Relaxed surfaces of BaGaAlSe4 (P4/nbm)

Miller indices refer to the conventional cell with roughly a = 8.0 Å, c = 6.2 Å. A slab's termination, or an adsorbate's site, needn't be the most stable one. Unless it was free, the lattice is the bulk crystal's, which may come from another functional.

A (100) slab (4 Al, 4 Ba, 4 Ga and 16 Se atoms), relaxed in r2SCAN+rVV10:
28
Lattice="6.2146 0 0 0 7.9879 0 0 0 30.3886" pbc="T T F"
Se 4.643 4.646 7.884
Se 1.571 7.336 7.884
Ga 0 5.991 9.104
Al 3.107 5.991 9.145
Ba 0 1.997 9.3
Se 1.562 4.68 10.455
Se 4.652 7.302 10.455
Se 1.574 0.702 11.918
Se 4.641 3.292 11.918
Ga 0 1.997 13.233
Al 3.107 1.997 13.231
Ba 0 5.991 13.154
Se 4.644 0.686 14.523
Se 1.571 3.308 14.523
Se 4.644 4.68 15.865
Se 1.571 7.302 15.865
Ba 0 1.997 17.235
Ga 0 5.991 17.156
Al 3.107 5.991 17.158
Se 1.574 4.696 18.471
Se 4.641 7.286 18.471
Se 1.562 0.686 19.934
Se 4.652 3.308 19.934
Ba 0 5.991 21.088
Al 3.107 1.997 21.243
Ga 0 1.997 21.285
Se 4.643 0.652 22.505
Se 1.571 3.342 22.505

A (310) slab (10 Al, 10 Ba, 10 Ga and 40 Se atoms), relaxed in r2SCAN+rVV10 with the first 38 atoms held:
70
Lattice="6.2146 0 0 0 25.26 0 0 0 31.7272" pbc="T T F"
Se 4.643 1.649 12.899
Se 1.572 14.279 12.899
Se 4.643 5.876 12.952
Se 1.572 18.506 12.952
Ba 0 8.841 13.338
Ba 0 21.471 13.338
Se 4.643 11.806 13.723
Se 1.572 24.436 13.723
Se 1.572 3.403 13.776
Se 4.643 16.033 13.776
Ga 0 5.052 14.601
Al 3.107 5.052 14.601
Ga 0 17.682 14.601
Al 3.107 17.682 14.601
Se 1.572 6.701 15.425
Se 4.643 19.331 15.425
Se 1.572 10.928 15.478
Se 4.643 23.558 15.478
Ba 0 1.263 15.864
Ba 0 13.893 15.864
Se 4.643 4.228 16.249
Se 1.572 16.858 16.249
Se 4.643 8.455 16.302
Se 1.572 21.085 16.302
Ga 0 10.104 17.127
Al 3.107 10.104 17.127
Ga 0 22.734 17.127
Al 3.107 22.734 17.127
Se 1.572 3.35 18.004
Se 4.643 11.753 17.951
Se 4.643 15.98 18.004
Se 1.572 24.383 17.951
Ba 0 6.315 18.39
Ba 0 18.945 18.39
Se 4.643 0.877 18.828
Se 1.572 9.28 18.775
Se 1.572 13.507 18.828
Se 4.643 21.91 18.775
Se 4.699 20.909 7.87
Se 1.617 18.37 8.668
Ba 6.194 23.704 8.735
Ga 0.055 19.995 9.478
Al 3.161 20.002 9.486
Se 1.566 0.708 10.359
Se 4.643 13.482 10.422
Se 1.633 21.647 10.37
Ba 0.05 16.325 10.924
Se 1.567 10.977 11.228
Se 4.696 19.237 11.156
Se 4.613 23.573 11.348
Ga 6.208 12.602 12.039
Ga 0 0.069 12.111
Al 3.092 0.05 12.108
Al 3.108 12.614 12.06
Ga 0 15.087 19.616
Al 3.123 15.106 19.619
Al 3.106 2.542 19.667
Ga 0.007 2.554 19.688
Se 1.601 16.843 20.379
Se 4.648 4.179 20.499
Se 1.519 21.179 20.572
Ba 6.164 24.091 20.803
Se 1.572 1.674 21.305
Se 4.649 14.448 21.368
Se 4.582 18.769 21.358
Al 3.053 20.414 22.241
Ga 6.16 20.421 22.249
Ba 0.02 16.712 22.992
Se 4.598 22.046 23.059
Se 1.515 19.507 23.857
